Relaxed structures from a DFT study of the aqueous cleavage of the Si-O bond of Si(OH)2F-OSiH3 (a cluster model of SiO2) by water (helped by acetic acid); 3 further explicit waters

They can include metastable forms and fragments. Learned potentials proposed many of the starting structures.

The reactants' complex (2 C, 1 F, 17 H, 9 O and 2 Si atoms, singlet), relaxed in B3LYP-D4 in a continuum of water:
31
pbc="F F F"
O 1.939 -0.188 0.822
Si 1.624 -1.499 -0.08
O 1.807 -1.289 -1.665
F 2.708 -2.631 0.303
O 0.178 -2.086 0.329
Si -0.797 -2.894 1.387
O 0.317 0.393 -3.046
C -2.859 -0.302 -1.18
C -1.88 0.427 -0.313
O -2.031 0.23 0.976
O -0.977 1.135 -0.772
O 0.022 0.979 2.399
O 0.463 3.134 0.486
O 2.888 2.046 -0.139
H 2.374 0.624 0.411
H 1.253 -0.639 -2.19
H -0.859 -2.17 2.676
H -0.246 -4.252 1.611
H -2.144 -2.993 0.785
H -0.238 0.77 -2.323
H 0.83 1.139 -3.391
H -2.964 0.202 -2.148
H -2.458 -1.316 -1.352
H -3.831 -0.404 -0.68
H 0.421 2.842 1.414
H -0.015 0.583 3.283
H 3.004 2.036 -1.102
H -1.254 0.601 1.521
H -0.082 2.453 0.029
H 2.049 2.553 0.019
H 0.757 0.516 1.928

The products' complex (2 C, 1 F, 17 H, 9 O and 2 Si atoms, singlet), relaxed in B3LYP-D4 in a continuum of water:
31
pbc="F F F"
O 2.069 1.112 1.262
Si 1.762 -0.469 1.411
O 0.246 -0.804 1.916
F 2.765 -0.971 2.562
O 0.878 2.202 -0.909
Si 1.658 2.892 -2.206
O -1.62 0.989 1.538
C -1.829 -4.149 -0.928
C -0.965 -3.07 -0.354
O -0.175 -2.4 -1.027
O -1.13 -2.878 0.94
O -0.585 3.45 1.14
O 2.094 -1.332 0.077
O -1.019 0.414 -1.129
H 1.69 1.574 0.471
H -0.461 -0.089 1.861
H 2.632 3.85 -1.639
H 2.362 1.858 -3.003
H 0.689 3.602 -3.078
H -1.302 1.93 1.512
H -2.43 0.977 2.07
H -1.741 -5.062 -0.321
H -1.553 -4.349 -1.97
H -2.88 -3.821 -0.879
H -0.689 -0.504 -1.165
H 0.023 3.742 1.837
H -0.004 3.15 0.406
H -0.572 -2.117 1.286
H 1.318 -1.739 -0.38
H 0.167 1.5 -1.072
H -1.397 0.512 -0.227

An intermediate (2 C, 1 F, 17 H, 9 O and 2 Si atoms, singlet), relaxed in B3LYP-D4 in a continuum of water:
31
pbc="F F F"
O 0.636 1.549 0.761
Si -0.945 1.54 0.221
O -1.335 2.301 -1.215
F -1.353 2.921 1.145
O -2.036 0.576 1
Si -3.043 0.723 2.296
O 1.357 0.215 -2.67
C 0.658 -4.192 1.512
C 0.814 -2.841 0.879
O 2.059 -2.449 0.753
O -0.153 -2.163 0.518
O -0.527 0.052 -0.818
O 0.53 2.704 -3.251
O 2.581 -0.117 -0.177
H 0.851 2.26 1.383
H -1.686 3.195 -1.087
H -3.674 -0.6 2.508
H -2.289 1.105 3.515
H -4.099 1.732 2.038
H 1.257 -0.388 -3.423
H 1.177 1.13 -3.012
H 1.046 -4.152 2.542
H -0.395 -4.496 1.524
H 1.262 -4.93 0.963
H 2.177 -1.508 0.349
H -0.315 -0.783 -0.301
H 0.159 0.122 -1.549
H 1.129 3.415 -2.976
H -0.138 2.635 -2.529
H 1.941 0.515 0.233
H 2.353 -0.071 -1.13

An intermediate (2 C, 1 F, 17 H, 9 O and 2 Si atoms, singlet), relaxed in B3LYP-D4 in a continuum of water:
31
pbc="F F F"
O 0.626 1.575 0.867
Si -0.997 1.399 0.402
O -1.549 2.235 -0.953
F -1.394 2.776 1.399
O -2.003 0.431 1.306
Si -2.936 0.661 2.641
O 2.217 0.676 -2.697
C 0.798 -4.277 0.966
C 0.835 -2.854 0.491
O 1.902 -2.256 0.292
O -0.341 -2.316 0.311
O -0.583 0.018 -0.592
O 0.071 2.24 -3.17
O 2.476 0.205 -0.201
H 0.823 2.325 1.448
H -1.857 3.133 -0.757
H -4.015 1.649 2.393
H -3.556 -0.648 2.962
H -2.128 1.101 3.805
H 2.068 -0.139 -3.202
H 1.423 1.251 -2.877
H 0.249 -4.326 1.92
H 0.244 -4.89 0.238
H 1.813 -4.672 1.096
H 2.198 -0.761 -0.032
H -0.343 -1.335 -0.049
H 0.005 0.193 -1.34
H 0.34 3.158 -3.328
H -0.534 2.279 -2.389
H 2.38 0.38 -1.215
H 1.767 0.789 0.264

An intermediate (2 C, 1 F, 17 H, 9 O and 2 Si atoms, singlet), relaxed in B3LYP-D4 in a continuum of water:
31
pbc="F F F"
O 0.922 1.032 -3.203
Si 0.722 0.14 -1.816
O -0.764 0.013 -1.078
F 0.467 -1.309 -2.655
O 1.042 1.783 -0.942
Si 1.468 3.25 -1.661
O -1.864 1.303 1.065
C -2.106 -3.69 1.765
C -1.907 -2.312 1.204
O -1.315 -2.304 0.025
O -2.258 -1.288 1.789
O 0.747 1.803 1.509
O 2.038 -0.469 -0.978
O 1.823 -0.657 1.795
H 0.862 0.538 -4.034
H -1.086 0.706 -0.459
H 2.734 3.117 -2.408
H 1.659 4.166 -0.512
H 0.378 3.755 -2.519
H -2.663 1.84 1.168
H -2.096 0.384 1.349
H -2.645 -3.644 2.718
H -2.662 -4.306 1.042
H -1.123 -4.164 1.913
H -1.161 -1.376 -0.346
H 1.13 0.932 1.791
H 0.946 1.795 0.137
H -0.234 1.688 1.545
H 2.258 -1.378 -1.234
H 2.701 -0.699 2.203
H 1.987 -0.651 0.824
